Relaxed structures: amorphous Ge25Te50S25

A learned potential made each cell by melting and quenching, and DFT then relaxed it at 0 K.

A cell of the glass, with its volume free (25 Ge, 25 S and 50 Te atoms), relaxed in r2SCAN+rVV10:
100
Lattice="14.7873 0 0 0 14.7873 0 0 0 14.7873" pbc="T T T"
Te 4.21 2.193 0.117
Te 1.315 8.794 0.163
Te 4.402 11.716 0.16
Te 1.468 4.67 0.354
Ge 6.772 8.59 0.49
Te 8.175 6.354 0.599
Te 13.589 7.663 0.567
Ge 6.97 11.992 0.634
Te 2.323 0.201 0.992
Te 14.099 2.706 1.406
S 7.924 10.18 1.57
Ge 12.495 12.156 1.617
Te 4.432 8.233 1.698
Te 11.812 4.735 1.845
S 10.45 13.038 1.835
Te 10.268 7.212 2.105
Te 7.33 14.104 2.136
S 13.865 13.824 2.213
Ge 3.827 11.921 2.743
Te 5.585 4.854 3
Te 1.602 6.565 3.067
S 12.181 10.574 3.201
Te 10.724 1.927 3.425
Te 3.298 14.375 3.445
Te 1.52 10.973 3.517
Ge 12.661 0.128 3.835
S 2.388 2.838 3.918
Ge 0.11 2.854 3.853
Ge 10.733 12.189 3.902
Ge 5.485 9.017 3.972
S 5.523 11.293 4.063
Ge 3.288 4.88 4.29
S 7.536 8.122 4.382
S 8.666 11.581 4.484
Te 6.199 1.289 4.618
Ge 2.094 8.713 4.621
S 8.854 4.74 4.893
Ge 6.991 6.013 4.893
S 14.35 1.024 5.043
Te 14.1 5.016 5.121
Te 11.981 7.49 5.096
Te 8.89 0.876 5.362
S 11.832 13.464 5.365
S 4.072 8.355 5.597
Ge 10.456 5.618 6.231
Te 10.957 9.633 6.494
Ge 4.224 4.692 6.601
Te 0.433 8.665 6.576
Ge 8.133 11.832 6.641
Te 4.815 2.115 6.89
S 6.058 5.944 6.925
Te 12.319 3.92 6.995
S 6.9 10.031 7.134
Te 3.322 12.082 7.24
S 6.897 13.64 7.198
S 9.416 6.458 8.033
Ge 1.463 10.506 8.139
S 9.731 12.165 8.158
Te 1.095 3.27 8.314
Te 2.505 5.672 8.299
Te 10.66 1.377 8.366
Ge 10.842 8.121 8.55
Ge 5.273 10.855 8.475
Te 13.976 11.654 8.513
S 12.925 7.342 8.859
S 14.549 0.598 8.97
Ge 8.014 13.303 9.154
Te 4.503 8.517 9.373
Te 6.808 3.168 10.025
Ge 12.658 1.169 10.062
S 10.065 9.395 10.182
Ge 14.645 13.475 10.218
Te 8.969 0.55 10.406
Te 2.195 9.494 10.442
Te 6.269 12.06 10.596
Ge 0.228 3.623 10.786
Te 3.139 0.892 10.852
Te 4.713 4.761 10.935
S 12.817 3.217 10.961
Ge 13.22 7.422 11.054
Te 9.092 4.212 11.181
Te 2.203 13.173 11.35
Te 0.544 6.078 11.586
S 13.514 9.537 11.779
Te 12.575 14.009 11.765
Te 7.648 6.831 11.92
Ge 9.964 8.05 11.977
S 11.513 6.443 12.106
Te 1.789 2.561 12.659
Te 6.325 9.256 12.844
Te 5.841 0.787 13.157
Te 8.46 12.685 13.376
Te 5.494 4.745 13.609
S 10.282 9.477 13.683
Ge 12.535 9.489 13.817
Te 3.164 6.698 13.991
Te 10.428 1.171 14.213
Te 10.144 3.868 14.165
S 13.212 11.589 14.38
Ge 7.985 0.22 14.535

A cell of the glass, with its volume free (25 Ge, 25 S and 50 Te atoms), relaxed in r2SCAN+rVV10:
100
Lattice="14.8293 0 0 0 14.8293 0 0 0 14.8293" pbc="T T T"
S 0.347 1.612 0.106
Ge 4.977 13.585 0.291
Ge 14.226 14.437 0.431
Ge 9.902 4.111 0.475
S 9.374 6.264 0.626
Ge 11.421 7.195 0.803
Te 1.844 5.077 0.915
Ge 0.439 12.229 0.951
S 2.857 14.207 1.046
S 13.289 11.152 1.122
Te 2.765 9.324 1.28
Te 6.364 8.508 1.416
S 12.459 0.156 1.656
Ge 3.915 3.559 1.665
Te 6.271 4.752 1.673
Te 10.521 9.459 1.848
Te 7.541 10.916 2.146
Te 1.275 7.217 2.427
S 10.301 3.224 2.511
S 12.606 6.184 2.509
Te 5.307 12.468 2.696
Te 1.7 11.207 2.988
Te 9.466 13.638 3.056
S 14.309 2.971 3.158
Ge 13.48 0.947 3.483
Te 3.75 1.795 3.62
Ge 11.087 4.977 3.63
Te 5.724 7.434 3.853
Ge 10.619 8.259 4.117
S 9.434 6.358 4.266
Te 7.316 14.79 4.266
S 0.155 14.308 4.367
S 12.474 11.799 4.811
Te 3.638 8.935 5.041
Ge 10.271 12.115 5.026
S 11.955 0.756 5.096
Ge 13.952 3.699 5.259
S 12.455 8.356 5.398
Te 7.335 3.937 5.46
Ge 4.84 3.181 5.581
S 11.76 4.113 5.567
Ge 13.166 13.771 5.59
S 0.128 5.634 5.703
Te 9.042 9.797 5.682
S 3.799 5.154 5.781
Te 3.771 13.221 6.092
Te 8.526 1.628 6.218
Te 6.25 12.027 6.455
Te 0.948 10.345 6.964
S 9.841 13.241 6.952
Te 0.186 2.226 7.073
Ge 11.128 8.89 7.168
Te 5.137 9.601 7.263
Te 4.442 1.615 7.638
Ge 0.622 4.719 7.732
Te 7.865 7.305 7.682
S 13.412 13.681 7.797
Ge 3.047 5.176 7.903
Ge 11.517 12.552 8.265
Te 10.448 6.597 8.401
Te 14.624 8.049 8.417
S 3.668 7.211 8.579
S 12.005 10.389 8.596
Te 3.041 13.561 8.718
Te 11.46 1.967 9.204
Ge 1.759 11.332 9.16
Te 7.938 9.642 9.319
Te 4.393 3.654 9.527
Te 13.921 5.382 9.689
Te 7.576 0.558 9.816
Ge 1.958 7.938 9.835
Te 9.344 3.67 9.881
Te 6.883 12.555 10.037
S 14.82 12.032 10.412
S 10.875 12.957 10.359
S 2.843 9.891 10.518
Ge 10.169 0.264 10.643
Te 6.612 5.91 10.577
Te 7.714 8.238 11.734
Te 2.256 0.206 11.83
Te 10.898 5.633 11.846
Te 1.645 6.312 11.86
Te 6.073 1.101 12.039
Ge 0.717 13.007 12.271
Te 7.31 12.114 12.798
Te 14.378 8.954 12.885
Te 13.086 13.604 12.993
Te 3.809 7.694 13.069
Te 9.93 0.372 13.209
Ge 12.061 7.715 13.201
Te 10.517 9.888 13.152
Te 5.731 5.694 13.255
Te 4.646 11.508 13.42
Te 11.953 3.906 13.707
Ge 12.853 10.897 13.771
S 1.485 11.563 13.839
Ge 7.371 14.711 14.081
Ge 2.395 0.907 14.364
S 3.883 2.575 14.397
Te 7.607 3.097 14.567

A cell of the glass, with its volume free (25 Ge, 25 S and 50 Te atoms), relaxed in r2SCAN+rVV10:
100
Lattice="14.7947 0 0 0 14.7947 0 0 0 14.7947" pbc="T T T"
Te 6.57 12.723 0.013
Te 11.084 8.307 0.349
Te 5.075 0.197 0.463
S 4.82 3.527 0.458
Ge 5.829 8.148 0.642
S 3.15 10.519 0.614
Te 8.437 1.988 0.751
S 7.385 6.554 0.821
S 3.81 7.247 1.089
Te 14.66 12.546 1.163
S 12.045 0.657 1.475
S 13.108 4.138 1.507
Ge 4.98 11.3 1.539
Ge 0.569 4.13 1.725
Te 12.834 10.844 2.287
Te 1.43 1.786 2.366
S 6.221 9.583 2.363
Te 9.276 12.717 2.635
Te 14.469 8.446 2.683
Ge 12.443 2.406 2.788
Te 10.175 8.254 2.938
Te 7.978 0.482 3.054
Te 4.365 13.083 3.35
Te 1.292 5.82 3.599
S 10.644 3.079 3.919
Te 2.129 9.747 3.952
Te 7.349 3.401 4.051
Te 5.466 6.855 4.141
Ge 12.403 7.767 4.229
Te 14.375 1.951 4.508
Te 4.766 4.232 4.598
Te 13.489 13.041 4.708
S 12.422 5.64 4.808
Te 8.032 11.321 4.791
Ge 10.067 1.14 5.09
Te 10.598 12.824 5.143
Te 4.463 11.071 5.278
Ge 14.504 4.79 5.558
Te 7.704 6.757 5.785
S 1.908 14.171 6.179
Te 11.764 9.261 6.27
Te 8.128 2.288 6.536
Te 0.874 10.061 6.486
Ge 2.532 12.078 6.82
Te 12.066 1.638 6.914
S 2.177 2.844 6.936
Te 7.601 9.082 7.202
Te 12.896 13.848 7.262
Te 10.959 5.157 7.53
Te 1.548 6.631 7.734
Ge 2.41 0.807 7.88
S 6.441 12.476 7.853
S 9.996 11.557 8.1
Ge 11.837 7.535 8.201
S 4.573 0.745 8.372
Te 5.105 8.93 8.515
Ge 1.374 4.169 8.609
S 14.043 3.54 8.692
Te 4.859 6.208 8.773
S 3.037 12.115 8.974
Ge 14.162 7.436 9.108
Ge 8.339 12.584 9.131
Ge 4.858 13.438 9.131
Te 8.659 0.397 9.337
Te 14.417 10.051 9.462
S 1.007 0.402 9.569
Te 7.453 5.613 9.588
S 10.646 8.305 9.882
Te 10.64 4.428 10.196
Ge 10.897 10.684 10.192
Te 11.092 0.17 10.527
S 2.487 3.737 10.499
Ge 13.211 4.377 10.601
S 14.192 6.346 11.105
Ge 1.292 1.968 11.187
Te 8.3 11.161 11.249
Te 7.712 7.541 11.473
Te 5.56 13.217 11.607
S 5.516 2.152 11.703
Te 14.077 13.235 11.699
Ge 0.914 9.943 11.767
Te 2.781 8.219 11.921
Te 13.788 2.539 12.344
Te 1.874 12.314 12.306
Ge 4.401 0.51 12.726
S 4.752 5.681 12.685
S 2.231 1.047 13.009
S 7.974 3.912 13.121
Te 10.08 14.49 13.137
Ge 5.748 3.753 13.219
Ge 3.93 10.309 13.189
Te 13.815 9.343 13.438
Ge 8.295 6.104 13.587
S 6.063 9.402 13.631
Ge 13.372 11.903 13.78
Te 10.775 11.935 14.004
Te 10.802 5.769 14.142
Te 1.182 5.068 14.186
Ge 11.002 1.919 14.628
Ge 3.687 5.411 14.635

A cell of the glass, with its volume free (25 Ge, 25 S and 50 Te atoms), relaxed in r2SCAN+rVV10:
100
Lattice="14.8714 0 0 0 14.8714 0 0 0 14.8714" pbc="T T T"
S 10.957 3.897 0.12
S 8.732 7.195 0.072
Ge 9.025 9.421 0.195
S 0.533 12.401 0.274
Ge 12.925 5.019 0.362
S 6.97 14.586 0.357
Ge 8.491 1.378 0.487
S 11.844 12.829 0.549
Te 1.389 7.358 1.004
Ge 13.947 8.589 1.172
S 14.387 3.727 1.484
Ge 13.611 12.198 1.614
Te 12.008 7.003 1.745
Ge 9.844 12.26 1.741
Te 5.445 8.717 1.806
S 9.967 9.888 2.108
Te 4.437 11.335 2.183
Te 6.789 4.46 2.295
Ge 0.819 5.265 2.502
S 11.647 1.167 2.676
Te 3.195 4.215 2.672
S 13.707 10.216 2.675
Ge 9.47 1.703 2.804
Te 3.728 0.238 2.858
Te 9.385 4.324 3.217
S 14.12 13.588 3.321
Te 2.046 11.34 3.464
Ge 12.013 14.147 3.847
S 10.628 12.485 3.97
Ge 2.598 2.174 4.206
Te 6.798 8.268 4.166
Te 1.369 8.289 4.415
Te 14.87 2.12 4.614
Te 8.152 0.694 4.819
Te 7.004 10.959 4.838
Te 14.867 5.838 4.87
Te 4.804 13.874 5.044
Te 11.11 3.801 5.98
Te 2.764 12.129 6.016
Te 12.85 9.9 6.117
Te 12.047 7.301 6.349
Te 12.321 0.078 6.368
Ge 10.008 1.441 6.512
Te 3.592 1.834 6.608
Te 9.062 10.744 6.699
Te 0.64 9.44 6.817
Ge 0.17 2.451 7.197
Te 5.207 5.401 7.208
Te 8.193 8.067 7.624
Te 2.193 4 7.711
Te 4.087 7.847 7.719
Te 6.535 1.658 8.019
S 0.617 0.373 8.095
Te 12.847 3.57 8.114
Te 11.96 12.777 8.312
Ge 10.669 7.637 8.544
Te 6.285 12.235 8.496
Te 7.541 5.328 8.771
Te 9.195 1.292 8.969
Te 3.961 13.483 9.326
Te 0.341 6.244 9.412
S 10.712 5.633 9.542
Te 11.285 9.834 9.79
Ge 2.633 7.276 9.876
Ge 6.707 7.774 9.941
Ge 14.644 0.616 10.139
Ge 5.258 0.712 10.109
Te 14.134 9.302 10.172
Te 12.052 14.834 10.186
S 0.053 2.804 10.54
Te 2.375 9.878 10.495
S 3.711 2.184 10.786
Te 6.446 10.748 10.769
Te 13.869 11.866 11.334
S 11.241 3.169 11.398
S 8.603 7.931 11.373
S 1.095 14.378 11.595
S 6.832 0.504 11.726
Te 3.663 5.794 11.762
Ge 10.762 5.442 11.922
Ge 2.563 1.039 12.326
Te 7.844 4.437 12.441
Te 8.293 12.083 12.471
Ge 14.664 3.017 12.753
Te 13.978 5.544 12.876
Ge 7.558 6.947 13.041
Te 5.035 7.717 13.176
Te 2.526 10.151 13.225
Te 10.42 10.537 13.174
Ge 11.374 2.36 13.432
Ge 0.063 10.955 13.501
S 3.763 14.415 13.528
Ge 5.672 0.664 13.658
S 13.388 1.442 13.702
S 1.777 2.602 13.723
S 9.936 0.679 13.788
S 13.458 9.314 13.995
S 5.126 2.708 14.344
Te 6.709 10.588 14.652
Ge 7.21 3.425 14.792

A cell of the glass, with its volume free (25 Ge, 25 S and 50 Te atoms), relaxed in r2SCAN+rVV10:
100
Lattice="14.9085 0 0 0 14.9085 0 0 0 14.9085" pbc="T T T"
Te 1.255 9.109 0.146
Te 2.706 6.528 0.491
Te 11.694 4.476 0.796
Ge 13.746 6.029 0.833
S 7.555 4.423 0.899
Te 3.432 10.628 0.983
S 4.207 4.078 1.076
Ge 6.784 8.303 1.217
S 9.032 8.253 1.152
S 13.086 13.778 1.183
S 9.901 11.963 1.28
Te 9.889 0.784 1.637
Te 2.088 0.543 1.832
Te 7.199 0.378 2.15
Ge 11.907 12.185 2.229
Ge 9.015 10.178 2.319
S 12.912 10.188 2.287
Ge 5.92 4.864 2.37
Te 6.453 10.56 2.509
Te 13.136 2.794 2.555
S 5.789 7.061 2.781
Te 14.791 6.97 3.093
Te 3.895 13.729 3.177
Ge 10.774 2.274 3.568
Te 1.866 2.467 3.684
S 0.379 12.395 3.929
Te 9.413 4.447 4.114
Te 12.231 6.767 4.101
Ge 11.947 9.323 4.126
S 11.718 13.064 4.272
S 9.782 9.87 4.389
Te 5.693 3.735 4.647
Te 3.112 10.079 5.045
Te 14.571 1.486 5.109
Te 7.938 12.886 5.114
Ge 13.506 12.089 5.238
Te 3.655 5.732 5.279
Ge 0.797 14.036 5.451
Te 3.395 14.403 5.825
Te 6.618 0.33 5.933
Te 10.718 1.076 5.911
Te 1.673 7.981 6.019
S 13.03 10.04 5.95
Te 5.543 9.531 6.307
Ge 10.01 3.514 6.466
Te 7.831 6.494 6.715
Ge 5.342 6.998 6.9
S 14.218 13.233 7.004
Te 2.936 3.267 7.189
Te 12.178 4.771 7.24
Te 9.506 12.563 7.348
Te 8.038 3.705 8.149
Te 8.89 10.007 8.065
S 0.415 5.978 8.472
Te 1.051 9.848 8.483
Te 6.421 14.857 8.618
Te 2.217 1.015 8.714
Te 12.936 2.751 8.95
Ge 2.441 5.068 9.034
Te 8.8 1.157 9.297
Te 4.37 6.774 9.343
Te 6.554 10.147 9.559
Ge 0.139 7.786 9.771
Te 12.336 14.408 9.823
Te 12.389 11.634 10.011
Te 12.506 8.223 10.289
S 1.157 13.164 10.289
Ge 0.146 11.16 10.608
Te 9.588 5.032 10.758
Ge 3.377 1.917 10.858
S 5.611 2.453 10.927
S 8.759 13.024 10.874
Ge 11.82 3.699 11.114
Te 1.96 4.025 11.358
Te 3.742 10.441 11.646
Ge 7.898 11.049 11.624
S 1.159 7.498 11.735
S 13.476 4.97 11.981
Te 5.728 4.482 12.207
S 9.71 9.72 12.204
Ge 1.258 14.362 12.183
Ge 12.833 0.087 12.312
S 14.795 1.206 12.298
S 3.301 0.299 12.443
Ge 1.324 9.678 12.384
Ge 11.155 11.372 12.402
Ge 12.393 6.837 12.544
Te 11.147 1.953 12.943
Te 9.836 13.536 12.962
Te 9.965 6.317 13.195
S 12.846 11.011 13.806
Ge 4.98 10.096 13.855
Te 6.861 11.859 13.895
S 0.865 13.018 13.928
Ge 13.513 13.163 13.982
S 5.919 8.027 14.071
S 13.286 7.807 14.369
Te 6.229 0.824 14.538
Ge 5.929 3.421 14.581
Te 0.792 4.756 14.603

A cell of the glass, with its volume free (25 Ge, 25 S and 50 Te atoms), relaxed in r2SCAN+rVV10:
100
Lattice="14.8058 0 0 0 14.8058 0 0 0 14.8058" pbc="T T T"
Te 14.073 3.504 0.051
Te 5.61 8.389 0.054
Te 4.197 12.374 0.222
Te 8.564 13.195 0.295
Te 14.796 8.88 0.391
S 9.9 3.275 0.64
Te 1.236 1.958 1.127
Te 10.88 11.688 1.098
S 12.103 0.803 1.159
Te 11.803 6.588 1.208
Te 3.547 4.649 1.256
Ge 8.432 4.953 1.357
Te 0.116 13.11 1.795
Ge 6.798 1.785 1.983
Te 3.327 8.902 1.954
Ge 12.382 13.628 2.19
Ge 10.487 1.891 2.271
Te 7.849 9.626 2.405
Te 6.318 11.994 2.43
Te 13.097 9.526 2.505
Te 4.53 0.709 2.699
S 7.007 3.85 2.786
Te 4.715 6.644 2.77
Te 8.643 0.31 3.157
Te 9.854 6.69 3.186
Ge 0.751 2.848 3.576
Te 0.088 11.234 3.757
Te 14.023 4.993 3.907
Te 9.662 11.022 4.012
Te 1.069 7.121 4.096
Te 4.104 11.514 4.224
Te 11.466 3.13 4.395
S 0.135 0.932 4.602
S 2.564 3.595 4.725
Te 11.661 13.646 4.731
Ge 3.933 1.879 4.956
Te 5.827 8.876 5.137
Ge 12.841 1.075 5.282
Te 7.213 6.463 5.602
Te 11.538 6.874 5.581
S 6.698 14.298 5.881
S 5.633 3.005 6.029
Ge 4.672 13.413 5.996
S 3.097 0.231 6.19
Te 11.901 9.402 6.588
Te 9.237 10.21 6.649
Te 0.161 7.658 6.672
S 8.613 2.248 6.815
S 3.452 6 6.959
Ge 4.269 8.113 7.112
Te 2.096 9.554 7.339
Ge 6.608 1.188 7.533
Ge 4.82 4.436 7.726
S 0.562 12.87 7.734
Ge 13.138 1.021 7.756
S 0.325 2.008 8.105
Ge 7.191 6.839 8.163
Te 4.466 11.904 8.187
Te 10.735 5.564 8.447
Ge 9.731 1.577 8.549
S 9.8 14.138 8.534
S 11.762 2.475 8.76
S 3.514 3.083 8.92
S 5.631 8.279 8.895
S 6.624 4.801 8.974
Ge 13.623 13.68 8.97
Te 9.33 7.804 9.2
Ge 2.282 12.867 9.176
Te 12.265 11.505 9.327
S 2.982 0.077 9.733
S 0.596 5.424 9.658
Ge 1.031 1.14 10.04
Ge 2.359 4.306 10.432
S 8.78 1.835 10.585
Ge 9.103 14.429 10.654
S 14.379 14.496 10.937
Te 6.884 13.216 11.048
Te 13.622 8.171 11.09
Te 10.396 5.386 11.259
Te 4.125 10.059 11.379
Te 1.706 11.478 11.516
S 1.449 2.627 11.679
Ge 14.295 5.695 11.656
Te 3.771 6.06 11.723
Ge 11.273 11.921 11.72
Te 12.471 3.825 11.991
S 9.533 10.503 12.016
S 10.762 14.054 12.133
Te 7.361 7.482 12.608
S 13.027 11.461 13.036
Ge 7.827 11.766 12.983
Te 4.446 1.931 13.127
Te 2.535 13.588 13.062
Te 7.319 4.831 13.444
Ge 12.94 9.21 13.394
Ge 5.571 10.656 13.528
Ge 4.658 4.519 13.674
Te 1.014 5.435 13.783
Te 6.973 1.573 14.144
Te 10.587 8.319 14.196
